Relaxed surfaces of LaAuPd2 (P4/mmm)

Miller indices refer to the conventional cell with roughly a = 4.4 Å, c = 4.2 Å. A slab's termination, or an adsorbate's site, needn't be the most stable one. Unless it was free, the lattice is the bulk crystal's, which may come from another functional.

A (111) slab (6 Au, 6 La and 12 Pd atoms), relaxed in r2SCAN:
24
Lattice="5.9997 0 0 2.8472 5.281 0 0 0 27.9759" pbc="T T F"
La 0.009 0.006 7.644
Au 4.434 2.647 7.827
Pd 3.054 0.051 7.984
Pd 1.494 2.664 7.984
Au 1.515 0.904 10.284
Pd 4.613 0.892 10.315
Pd 2.974 3.637 10.315
La 5.972 3.565 10.252
La 3.153 1.882 12.725
Pd 6.156 1.874 12.782
Pd 4.571 4.529 12.782
Au 7.563 4.514 12.777
Pd 3.302 0.19 15.194
Pd 1.734 2.816 15.194
Au 4.742 2.831 15.199
La 0.304 0.182 15.251
Au 1.943 1.16 17.692
Pd 4.844 1.172 17.66
Pd 3.331 3.708 17.66
La 6.333 3.78 17.724
Pd 6.404 2.013 19.992
Pd 4.811 4.681 19.992
Au 7.87 4.698 20.149
La 3.448 2.058 20.332

A (210) slab (14 Au, 14 La and 28 Pd atoms), relaxed in r2SCAN:
56
Lattice="8.2661 0 0 0 9.7246 0 0 0 29.2545" pbc="T T F"
La 0.136 0.234 8.017
Pd 1.235 2.809 8.623
Au 6.803 2.989 8.587
Au 4.049 2.505 8.844
Pd 2.125 7.707 9.134
Pd 6.339 7.705 9.153
La 4.247 5.65 9.463
La 0.106 5.687 9.477
Pd 6.15 0.626 9.811
Pd 2.267 0.625 9.866
Au 4.221 8.581 10.751
Au 0.09 8.674 10.817
Pd 2.237 4.036 10.87
Pd 6.242 4.105 11.032
La 0.074 2 11.435
La 4.237 1.916 11.73
Pd 2.156 6.735 11.757
Pd 6.303 6.765 11.785
Pd 2.133 0.01 12.736
Pd 6.315 0.006 12.726
Au 0.14 4.883 12.655
Au 4.184 4.908 12.684
Pd 2.134 2.886 13.637
Pd 6.315 2.888 13.662
La 0.091 7.777 13.691
La 4.224 7.791 13.659
Au 0.091 1.001 14.554
Pd 2.157 5.848 14.647
Pd 6.29 5.822 14.608
Au 4.224 0.944 14.701
La 0.091 3.879 15.595
La 4.224 3.893 15.563
Pd 2.182 8.782 15.593
Pd 6.267 8.783 15.617
Pd 2.182 1.939 16.528
Pd 6.266 1.935 16.518
Au 0.051 6.761 16.57
Au 4.273 6.787 16.6
La 0.104 0.029 17.525
Pd 2.17 4.905 17.469
Pd 6.289 4.935 17.497
La 4.207 9.67 17.819
Pd 2.109 7.565 18.223
Au 4.223 2.996 18.437
Pd 6.37 7.634 18.384
Au 0.088 3.089 18.503
Pd 2.017 1.319 19.444
Pd 6.4 1.32 19.388
La 0.114 6.02 19.791
La 4.239 5.983 19.777
Pd 2.206 3.964 20.101
Pd 6.258 3.963 20.121
Au 8.182 9.164 20.41
Pd 5.368 8.86 20.631
Au 2.67 8.681 20.667
La 4.269 1.711 21.237

A (201) slab (14 Au, 14 La and 28 Pd atoms), relaxed in r2SCAN:
56
Lattice="8.698 0 0 0 9.3404 0 0 0 29.1108" pbc="T T F"
Pd 8.625 5.902 8.027
Au 2.006 7.7 8.274
Au 6.544 7.698 8.271
La 8.623 3.381 8.716
La 4.276 3.099 8.818
Pd 2.792 0.711 9.384
Pd 5.759 0.711 9.381
Pd 2.128 5.272 9.706
Pd 6.422 5.271 9.706
Pd 8.624 0.869 9.982
La 4.276 7.389 10.26
La 8.623 7.375 10.53
Au 2.018 2.818 10.895
Au 6.531 2.816 10.897
Pd 4.275 4.498 11.55
Pd 8.623 4.539 11.711
Pd 2.034 9.044 11.851
Pd 6.514 9.047 11.851
La 4.273 1.524 12.47
Au 2.13 6.279 12.515
Au 6.419 6.281 12.516
La 8.624 1.66 12.773
Pd 4.274 8.031 13.42
Pd 8.623 8.11 13.639
Pd 2.126 3.456 13.701
Pd 6.422 3.457 13.701
La 4.274 5.261 14.533
Au 2.1 0.618 14.555
Au 6.449 0.623 14.555
La 8.623 5.32 14.578
Pd 2.073 7.124 15.41
Pd 6.475 7.126 15.41
Pd 4.274 2.471 15.472
Pd 8.623 2.55 15.69
La 4.275 8.921 16.338
Au 2.07 4.3 16.595
Au 6.479 4.302 16.596
La 8.622 9.057 16.641
Pd 2.165 1.534 17.26
Pd 6.383 1.537 17.26
Pd 4.274 6.042 17.4
Pd 8.624 6.083 17.561
Au 2.182 7.765 18.214
Au 6.367 7.763 18.216
La 4.274 3.206 18.58
La 8.625 3.192 18.851
Pd 4.275 0.371 19.129
Pd 2.073 5.311 19.405
Pd 6.477 5.309 19.405
Pd 1.41 0.529 19.73
Pd 7.141 0.529 19.727
La 8.624 7.482 20.293
La 4.274 7.2 20.395
Au 2.195 2.883 20.84
Au 6.355 2.881 20.837
Pd 4.276 4.679 21.084
